Relaxed structures from a DFT study of CO2 adsorbed on Si(111), with one H on each top Si atom

They can include metastable forms and reference structures, such as a clean host or a free molecule. Learned potentials proposed many of the starting structures, and made any amorphous part.

A slab (CH18O2Si54), relaxed in r2SCAN+rVV10 with the first 27 atoms held:
75
Lattice="11.531 0 0 -5.7655 9.9862 0 0 0 27" pbc="T T F"
H 1.922 1.11 5
H 5.766 1.11 5
H 9.609 1.11 5
H 0 4.438 5
H 3.844 4.438 5
H 7.687 4.438 5
H -1.922 7.767 5
H 1.922 7.767 5
H 5.766 7.767 5
Si 1.922 1.11 6.496
Si 5.766 1.11 6.496
Si 9.609 1.11 6.496
Si 0 4.438 6.496
Si 3.844 4.438 6.496
Si 7.687 4.438 6.496
Si -1.922 7.767 6.496
Si 1.922 7.767 6.496
Si 5.766 7.767 6.496
Si 0 0 7.28
Si 3.844 0 7.28
Si 7.687 0 7.28
Si -1.922 3.329 7.28
Si 1.922 3.329 7.28
Si 5.766 3.329 7.28
Si -3.844 6.657 7.28
Si 0 6.657 7.28
Si 3.844 6.657 7.28
Si -0.001 0 9.63
Si 3.844 0.001 9.627
Si 7.689 0 9.63
Si -1.921 3.329 9.629
Si 1.923 3.329 9.629
Si 5.766 3.329 9.629
Si -3.844 6.657 9.629
Si 0.001 6.657 9.629
Si 3.844 6.658 9.631
Si 0.001 2.219 10.415
Si 3.845 2.218 10.414
Si 7.688 2.219 10.415
Si -1.921 5.548 10.416
Si 1.923 5.547 10.417
Si 5.766 5.547 10.417
Si -3.842 8.877 10.412
Si 0.001 8.877 10.412
Si 3.845 8.876 10.424
Si 0.001 2.22 12.766
Si 3.845 2.219 12.764
Si 7.689 2.22 12.766
Si -1.92 5.547 12.767
Si 1.924 5.545 12.769
Si 5.766 5.544 12.769
Si -3.839 8.879 12.761
Si -0.001 8.879 12.762
Si 3.845 8.88 12.78
Si 1.923 1.11 13.528
Si 5.768 1.11 13.528
Si 9.611 1.116 13.535
Si 0.002 4.438 13.53
Si 3.846 4.434 13.533
Si 7.69 4.437 13.53
Si -1.92 7.767 13.527
Si 1.918 7.766 13.523
Si 5.774 7.766 13.522
H 1.924 1.106 15.023
H 5.767 1.107 15.024
H 9.611 1.131 15.029
H 0.002 4.437 15.026
H 3.846 4.422 15.027
H 7.69 4.437 15.026
H -1.92 7.77 15.022
H 1.889 7.765 15.019
H 5.806 7.766 15.018
O 3.858 6.629 16.945
C 3.858 7.79 16.948
O 3.858 8.951 16.957

A slab (CH18O2Si54), relaxed in r2SCAN+rVV10 with the first 27 atoms held:
75
Lattice="11.531 0 0 -5.7655 9.9862 0 0 0 27" pbc="T T F"
H 1.922 1.11 5
H 5.766 1.11 5
H 9.609 1.11 5
H 0 4.438 5
H 3.844 4.438 5
H 7.687 4.438 5
H -1.922 7.767 5
H 1.922 7.767 5
H 5.766 7.767 5
Si 1.922 1.11 6.496
Si 5.766 1.11 6.496
Si 9.609 1.11 6.496
Si 0 4.438 6.496
Si 3.844 4.438 6.496
Si 7.687 4.438 6.496
Si -1.922 7.767 6.496
Si 1.922 7.767 6.496
Si 5.766 7.767 6.496
Si 0 0 7.28
Si 3.844 0 7.28
Si 7.687 0 7.28
Si -1.922 3.329 7.28
Si 1.922 3.329 7.28
Si 5.766 3.329 7.28
Si -3.844 6.657 7.28
Si 0 6.657 7.28
Si 3.844 6.657 7.28
Si 0 0 9.629
Si 3.845 0 9.627
Si 7.688 0 9.629
Si -1.921 3.329 9.629
Si 1.922 3.329 9.629
Si 5.767 3.33 9.63
Si -3.844 6.656 9.63
Si 0.001 6.657 9.629
Si 3.845 6.657 9.631
Si 0.001 2.219 10.416
Si 3.845 2.218 10.412
Si 7.689 2.218 10.415
Si -1.92 5.547 10.415
Si 1.923 5.548 10.417
Si 5.766 5.548 10.424
Si -3.842 8.876 10.412
Si 0.001 8.876 10.414
Si 3.844 8.876 10.417
Si 0.001 2.219 12.767
Si 3.846 2.215 12.761
Si 7.689 2.218 12.766
Si -1.92 5.547 12.766
Si 5.77 5.545 12.78
Si 1.921 5.55 12.769
Si -3.838 8.877 12.761
Si 0.001 8.876 12.764
Si 3.842 8.877 12.769
Si 1.924 1.109 13.526
Si 5.768 1.108 13.528
Si 9.611 1.109 13.53
Si 0.001 4.437 13.53
Si 3.842 4.432 13.523
Si 7.695 4.434 13.536
Si -1.919 7.766 13.528
Si 1.92 7.768 13.533
Si 5.77 7.772 13.523
H 1.927 1.107 15.022
H 5.765 1.109 15.023
H 9.611 1.109 15.026
H 0.001 4.437 15.026
H 3.827 4.405 15.019
H 7.708 4.426 15.029
H -1.922 7.768 15.023
H 1.909 7.775 15.027
H 5.786 7.8 15.018
C 4.815 6.104 16.944
O 3.809 6.683 16.931
O 5.821 5.525 16.962

A slab (CH18O2Si54), relaxed in r2SCAN+rVV10 with the first 27 atoms held:
75
Lattice="11.531 0 0 -5.7655 9.9862 0 0 0 27" pbc="T T F"
H 1.922 1.11 5
H 5.766 1.11 5
H 9.609 1.11 5
H 0 4.438 5
H 3.844 4.438 5
H 7.687 4.438 5
H -1.922 7.767 5
H 1.922 7.767 5
H 5.766 7.767 5
Si 1.922 1.11 6.496
Si 5.766 1.11 6.496
Si 9.609 1.11 6.496
Si 0 4.438 6.496
Si 3.844 4.438 6.496
Si 7.687 4.438 6.496
Si -1.922 7.767 6.496
Si 1.922 7.767 6.496
Si 5.766 7.767 6.496
Si 0 0 7.28
Si 3.844 0 7.28
Si 7.687 0 7.28
Si -1.922 3.329 7.28
Si 1.922 3.329 7.28
Si 5.766 3.329 7.28
Si -3.844 6.657 7.28
Si 0 6.657 7.28
Si 3.844 6.657 7.28
Si 0.001 0.001 9.627
Si 3.846 0 9.63
Si 7.686 0 9.63
Si -1.921 3.329 9.628
Si 1.922 3.329 9.629
Si 5.766 3.329 9.629
Si -3.843 6.657 9.629
Si 0 6.659 9.631
Si 3.844 6.657 9.629
Si 0.001 2.219 10.414
Si 3.844 2.22 10.415
Si 7.689 2.22 10.415
Si -1.92 5.548 10.417
Si 1.922 5.548 10.417
Si 5.767 5.548 10.416
Si -3.843 8.877 10.412
Si 0.001 8.876 10.424
Si 3.845 8.877 10.412
Si 0.001 2.219 12.764
Si 3.845 2.22 12.766
Si 7.689 2.22 12.766
Si -1.919 5.545 12.768
Si 1.922 5.545 12.769
Si 5.767 5.548 12.767
Si -3.845 8.88 12.762
Si 0.001 8.881 12.781
Si 3.848 8.88 12.761
Si 1.924 1.111 13.528
Si 5.767 1.117 13.535
Si 9.611 1.111 13.528
Si 0.002 4.435 13.533
Si 3.846 4.438 13.53
Si 7.689 4.438 13.53
Si -1.926 7.766 13.523
Si 1.93 7.766 13.523
Si 5.767 7.768 13.527
H 1.924 1.107 15.024
H 5.768 1.134 15.028
H 9.611 1.107 15.023
H 0.002 4.424 15.027
H 3.846 4.438 15.026
H 7.69 4.438 15.026
H -1.957 7.766 15.018
H 1.961 7.766 15.018
H 5.768 7.771 15.022
C -0.002 7.81 16.947
O -0.009 8.97 16.948
O 0.005 6.649 16.951

A slab (CH18O2Si54), relaxed in r2SCAN+rVV10 with the first 27 atoms held:
75
Lattice="11.531 0 0 -5.7655 9.9862 0 0 0 27" pbc="T T F"
H 1.922 1.11 5
H 5.766 1.11 5
H 9.609 1.11 5
H 0 4.438 5
H 3.844 4.438 5
H 7.687 4.438 5
H -1.922 7.767 5
H 1.922 7.767 5
H 5.766 7.767 5
Si 1.922 1.11 6.496
Si 5.766 1.11 6.496
Si 9.609 1.11 6.496
Si 0 4.438 6.496
Si 3.844 4.438 6.496
Si 7.687 4.438 6.496
Si -1.922 7.767 6.496
Si 1.922 7.767 6.496
Si 5.766 7.767 6.496
Si 0 0 7.28
Si 3.844 0 7.28
Si 7.687 0 7.28
Si -1.922 3.329 7.28
Si 1.922 3.329 7.28
Si 5.766 3.329 7.28
Si -3.844 6.657 7.28
Si 0 6.657 7.28
Si 3.844 6.657 7.28
Si 0.002 -0.001 9.63
Si 7.688 -0.001 9.627
Si -1.921 3.328 9.629
Si 1.922 3.328 9.629
Si 5.766 3.328 9.629
Si -3.843 6.657 9.631
Si 0 6.656 9.629
Si 3.844 6.656 9.629
Si -1.923 9.985 9.63
Si 0.001 2.218 10.416
Si 3.845 2.218 10.416
Si 7.688 2.217 10.414
Si -1.921 5.546 10.417
Si 1.923 5.546 10.416
Si 5.767 5.546 10.417
Si -3.843 8.875 10.424
Si 0.001 8.876 10.412
Si 3.844 8.876 10.412
Si 0.002 2.218 12.767
Si 3.844 2.218 12.766
Si 7.688 2.216 12.763
Si -1.922 5.542 12.769
Si 1.923 5.546 12.767
Si 5.768 5.542 12.769
Si -3.842 8.878 12.78
Si 0.004 8.877 12.762
Si 3.842 8.877 12.762
Si 1.923 1.114 13.536
Si 5.767 1.108 13.528
Si 9.611 1.108 13.528
Si 0.002 4.436 13.531
Si 3.845 4.436 13.531
Si 7.689 4.431 13.533
Si -1.914 7.763 13.523
Si 1.923 7.765 13.527
Si 5.761 7.764 13.523
H 1.924 1.127 15.03
H 5.768 1.105 15.023
H 9.61 1.105 15.023
H 0.002 4.436 15.026
H 3.845 4.436 15.026
H 7.69 4.416 15.026
H -1.884 7.763 15.019
H 1.924 7.769 15.023
H 5.731 7.764 15.018
O 7.685 6.562 16.93
C -3.846 7.723 16.949
O -3.846 8.883 16.972
